Relaxed structures from a DFT study of Mo substituting for Al at the Σ3 (112)[1-10] symmetric tilt grain boundary in CsCl-type NiAl

They can include metastable forms and reference structures, such as a clean host or a free molecule. Learned potentials proposed many of the starting structures, and made any amorphous part.

A slab (Al87MoNi88), relaxed in r2SCAN with the first 24 atoms held:
176
Lattice="8.0999 4.9602 0 -8.0999 4.9602 0 0 0 37.57" pbc="T T F"
Al -3.037 2.486 18.064
Al 1.013 2.486 18.064
Ni -7.087 4.933 18.107
Ni -3.037 4.933 18.107
Ni 1.013 4.933 18.107
Ni 5.063 4.933 18.107
Al -3.037 7.446 18.064
Al 1.013 7.446 18.064
Al -1.012 0.849 19.371
Ni -5.062 3.335 19.375
Ni -1.012 3.335 19.375
Ni 3.038 3.335 19.375
Al -5.062 5.809 19.371
Al -1.012 5.809 19.371
Al 3.038 5.809 19.371
Ni -1.012 8.295 19.375
Ni -7.087 4.955 20.629
Ni -3.037 4.955 20.629
Ni 1.013 4.955 20.629
Ni 5.063 4.955 20.629
Al -3.037 2.508 20.678
Al 1.013 2.507 20.678
Al -3.037 7.468 20.678
Al 1.013 7.468 20.678
Al -3.047 4.078 6.467
Al 0.985 4.079 6.491
Al 5.091 4.08 6.491
Al 1.022 9.038 6.468
Ni 0.998 6.501 6.58
Ni 5.078 6.502 6.578
Ni 0.977 1.562 6.662
Ni -3.001 6.523 6.662
Mo 3.038 7.423 7.395
Al -1.027 2.467 7.543
Al 3.038 2.471 7.484
Ni 3.038 4.954 7.517
Al -0.997 7.427 7.544
Ni -5.061 4.967 7.598
Ni -1.035 4.959 7.618
Ni 7.11 4.959 7.618
Al 1.016 0.798 8.85
Ni -3.037 3.294 8.825
Ni 1.001 3.278 8.808
Ni 5.074 3.278 8.808
Al -3.04 5.759 8.85
Al 1.02 5.767 8.805
Al 5.056 5.768 8.804
Ni 1.011 8.253 8.825
Al -1.011 4.137 9.948
Al -5.063 4.151 9.935
Al 3.038 4.158 9.906
Ni -5.062 6.652 9.936
Ni 3.038 6.672 9.883
Al -1.013 9.098 9.947
Ni -1.018 1.661 9.964
Ni -1.006 6.622 9.964
Al -3.046 2.476 11.136
Al 1.013 2.478 11.136
Ni 1.012 4.953 11.125
Ni 5.064 4.954 11.125
Al -3.038 7.439 11.136
Al 1.023 7.436 11.136
Ni -7.087 4.953 11.162
Ni -3.036 4.953 11.162
Al -1.017 0.819 12.301
Ni -5.062 3.317 12.293
Ni -1.015 3.29 12.286
Ni 3.038 3.314 12.264
Al -5.062 5.799 12.289
Al -1.007 5.779 12.3
Al 3.038 5.798 12.272
Ni -1.009 8.25 12.285
Ni 1.01 1.663 13.477
Al -3.035 4.139 13.472
Al 1.015 4.142 13.456
Al 5.062 4.142 13.457
Ni -3.034 6.623 13.477
Ni 1.013 6.625 13.48
Ni 5.063 6.624 13.48
Al 1.011 9.1 13.472
Al -1.012 2.48 14.646
Al 3.038 2.488 14.637
Ni -5.062 4.97 14.626
Ni -1.009 4.965 14.636
Ni 3.038 4.972 14.614
Ni 7.085 4.965 14.637
Al -1.011 7.441 14.646
Al 3.038 7.444 14.645
Al 1.013 0.83 15.807
Ni -3.035 3.325 15.791
Ni 1.014 3.324 15.782
Ni 5.064 3.324 15.782
Al -3.037 5.79 15.807
Al 1.016 5.789 15.806
Al 5.06 5.788 15.806
Ni 1.012 8.285 15.791
Ni -1.013 1.65 17.02
Al -5.062 4.143 16.984
Al -1.011 4.14 16.987
Al 3.038 4.143 16.98
Ni -5.062 6.613 17.013
Ni -1.011 6.61 17.019
Ni 3.038 6.614 17.018
Al -1.013 9.1 16.987
Ni -1.012 1.669 21.723
Ni -5.062 6.628 21.723
Ni -1.012 6.629 21.723
Ni 3.038 6.629 21.723
Al -5.062 4.16 21.757
Al -1.012 4.16 21.758
Al 3.038 4.16 21.757
Al -1.012 9.12 21.758
Al 1.013 0.849 22.933
Al -3.037 5.809 22.933
Al 1.013 5.809 22.933
Al 5.063 5.809 22.933
Ni -3.037 3.346 22.957
Ni 1.013 3.346 22.957
Ni 5.063 3.346 22.957
Ni 1.014 8.306 22.957
Al -1.012 2.503 24.09
Al 3.038 2.502 24.09
Ni -5.061 4.989 24.106
Ni -1.011 4.989 24.107
Ni 3.038 4.988 24.106
Ni 7.088 4.989 24.107
Al -1.012 7.463 24.09
Al 3.038 7.463 24.09
Ni 1.013 1.687 25.272
Al -3.037 4.167 25.287
Al 1.013 4.167 25.287
Al 5.063 4.167 25.287
Ni -3.037 6.647 25.272
Ni 1.013 6.648 25.272
Ni 5.063 6.647 25.272
Al 1.013 9.127 25.287
Al -1.012 0.847 26.435
Ni -5.062 3.312 26.432
Ni -1.012 3.312 26.432
Ni 3.038 3.312 26.432
Al -5.062 5.807 26.434
Al -1.012 5.807 26.435
Al 3.038 5.807 26.434
Ni -1.012 8.273 26.432
Al -3.037 2.52 27.634
Al 1.013 2.52 27.634
Ni -7.087 5.017 27.627
Ni -3.037 5.017 27.627
Ni 1.013 5.017 27.627
Ni 5.063 5.017 27.626
Al -3.037 7.48 27.634
Al 1.013 7.48 27.634
Al -5.062 4.143 28.731
Al -1.012 4.143 28.731
Al 3.038 4.143 28.731
Al -1.012 9.103 28.731
Ni -1.012 1.664 28.764
Ni -5.062 6.624 28.764
Ni -1.012 6.624 28.764
Ni 3.038 6.624 28.764
Ni -3.038 3.357 29.967
Ni 1.012 3.357 29.967
Ni 5.062 3.357 29.967
Ni 1.012 8.317 29.967
Al 1.012 0.856 30.069
Al -3.038 5.816 30.068
Al 1.012 5.816 30.068
Al 5.062 5.816 30.068
Ni -5.063 4.912 30.919
Ni -1.013 4.912 30.919
Ni 3.037 4.912 30.918
Ni 7.087 4.912 30.919
Al -1.013 2.481 31.068
Al 3.037 2.481 31.067
Al -1.013 7.441 31.067
Al 3.037 7.441 31.067

A slab (Al87MoNi88), relaxed in r2SCAN with the first 24 atoms held:
176
Lattice="8.0999 4.9602 0 -8.0999 4.9602 0 0 0 37.57" pbc="T T F"
Al -3.037 2.486 18.064
Al 1.013 2.486 18.064
Ni -7.087 4.933 18.107
Ni -3.037 4.933 18.107
Ni 1.013 4.933 18.107
Ni 5.063 4.933 18.107
Al -3.037 7.446 18.064
Al 1.013 7.446 18.064
Al -1.012 0.849 19.371
Ni -5.062 3.335 19.375
Ni -1.012 3.335 19.375
Ni 3.038 3.335 19.375
Al -5.062 5.809 19.371
Al -1.012 5.809 19.371
Al 3.038 5.809 19.371
Ni -1.012 8.295 19.375
Ni -7.087 4.955 20.629
Ni -3.037 4.955 20.629
Ni 1.013 4.955 20.629
Ni 5.063 4.955 20.629
Al -3.037 2.508 20.678
Al 1.013 2.507 20.678
Al -3.037 7.468 20.678
Al 1.013 7.468 20.678
Al -3.039 4.097 6.502
Al 1.011 4.097 6.502
Al 5.061 4.097 6.502
Al 1.011 9.057 6.502
Ni 1.011 1.568 6.65
Ni -3.039 6.528 6.65
Ni 1.011 6.528 6.65
Ni 5.061 6.528 6.65
Al -1.014 2.473 7.5
Al 3.036 2.473 7.5
Al -1.014 7.433 7.5
Al 3.036 7.433 7.5
Ni -5.064 4.975 7.604
Ni -1.014 4.975 7.604
Ni 3.036 4.975 7.604
Ni 7.086 4.975 7.604
Al 1.012 0.801 8.839
Ni -3.038 3.281 8.804
Ni 1.012 3.281 8.804
Ni 5.062 3.281 8.804
Al -3.038 5.761 8.839
Al 1.012 5.761 8.839
Al 5.062 5.761 8.839
Ni 1.012 8.241 8.804
Ni -1.013 1.677 9.945
Al -5.063 4.14 9.934
Al -1.013 4.14 9.934
Al 3.037 4.14 9.934
Ni -5.063 6.637 9.945
Ni -1.013 6.637 9.945
Ni 3.037 6.637 9.945
Al -1.013 9.101 9.934
Al -3.038 2.467 11.134
Al 1.012 2.467 11.134
Ni -7.087 4.938 11.144
Ni -3.038 4.938 11.144
Ni 1.013 4.938 11.144
Ni 5.062 4.938 11.144
Al -3.038 7.427 11.135
Al 1.012 7.427 11.135
Al -1.012 0.825 12.291
Ni -5.062 3.299 12.279
Ni -1.012 3.298 12.278
Ni 3.038 3.299 12.279
Al -5.062 5.785 12.291
Al -1.012 5.785 12.291
Al 3.038 5.785 12.291
Ni -1.012 8.258 12.278
Ni 1.013 1.661 13.48
Al -3.037 4.136 13.465
Al 1.013 4.136 13.465
Al 5.063 4.136 13.465
Ni -3.037 6.621 13.48
Ni 1.013 6.621 13.48
Ni 5.063 6.621 13.48
Al 1.013 9.096 13.465
Al -1.012 2.48 14.644
Al 3.038 2.481 14.644
Ni -5.062 4.965 14.627
Ni -1.012 4.964 14.626
Ni 3.038 4.965 14.627
Ni 7.088 4.964 14.627
Al -1.012 7.44 14.644
Al 3.038 7.441 14.644
Al 1.013 0.828 15.806
Ni -3.037 3.324 15.788
Ni 1.013 3.324 15.788
Ni 5.064 3.323 15.788
Al -3.037 5.788 15.806
Al 1.012 5.788 15.806
Al 5.063 5.788 15.806
Ni 1.013 8.284 15.788
Ni -1.012 1.649 17.018
Al -5.062 4.14 16.985
Al -1.012 4.14 16.984
Al 3.038 4.14 16.985
Ni -5.062 6.61 17.017
Ni -1.012 6.611 17.018
Ni 3.038 6.61 17.017
Al -1.012 9.1 16.985
Ni -1.012 1.669 21.717
Ni -5.064 6.628 21.722
Ni -1.012 6.627 21.731
Ni 3.04 6.628 21.722
Al -5.063 4.159 21.757
Al -1.012 4.16 21.752
Al 3.039 4.159 21.756
Al -1.012 9.118 21.761
Al 1.01 0.848 22.932
Ni -3.038 3.344 22.95
Al -3.038 5.811 22.933
Al 1.015 5.811 22.934
Al 5.066 5.808 22.932
Ni 1.014 3.344 22.95
Ni 5.062 3.347 22.963
Ni 1.015 8.307 22.963
Al -1.012 2.497 24.084
Al 3.035 2.5 24.089
Ni -5.066 4.987 24.104
Ni -1.012 4.978 24.101
Ni 3.042 4.987 24.104
Ni 7.088 4.993 24.113
Al -1.012 7.462 24.101
Al 3.041 7.46 24.089
Ni 1.008 1.687 25.264
Al -3.039 4.167 25.276
Al 1.015 4.167 25.275
Al 5.066 4.165 25.298
Ni -3.051 6.646 25.273
Ni 1.027 6.646 25.273
Ni 5.068 6.647 25.264
Al 1.01 9.125 25.298
Ni -5.046 3.313 26.43
Ni -1.012 3.315 26.409
Ni 3.023 3.313 26.429
Al -5.067 5.809 26.436
Al -1.012 5.799 26.417
Al 3.044 5.809 26.436
Al -1.012 0.837 26.455
Ni -1.012 8.261 26.481
Al -3.034 2.513 27.634
Al 1.011 2.514 27.633
Ni -3.045 5.004 27.61
Ni 1.021 5.004 27.608
Al -3.049 7.474 27.641
Al 1.025 7.474 27.641
Ni -7.078 5.01 27.657
Ni 5.054 5.009 27.656
Al -5.047 4.14 28.739
Al -1.012 4.141 28.723
Al 3.023 4.14 28.738
Ni -1.012 6.596 28.73
Ni -1.01 1.695 28.77
Ni -5.063 6.621 28.77
Ni 3.04 6.621 28.77
Mo -1.012 9.116 28.858
Ni 5.015 3.349 29.986
Ni -3.026 3.359 29.975
Ni 1.002 3.358 29.974
Ni 1.062 8.308 29.986
Al 1.025 0.866 30.089
Al -3.039 5.815 30.067
Al 1.016 5.815 30.066
Al 5.052 5.827 30.088
Ni -5.042 4.906 30.934
Ni -1.011 4.914 30.923
Ni 3.019 4.906 30.933
Ni 7.088 4.92 31.033
Al -1.011 2.49 31.102
Al 3.001 2.463 31.089
Al -1.011 7.388 31.07
Al 3.075 7.423 31.088
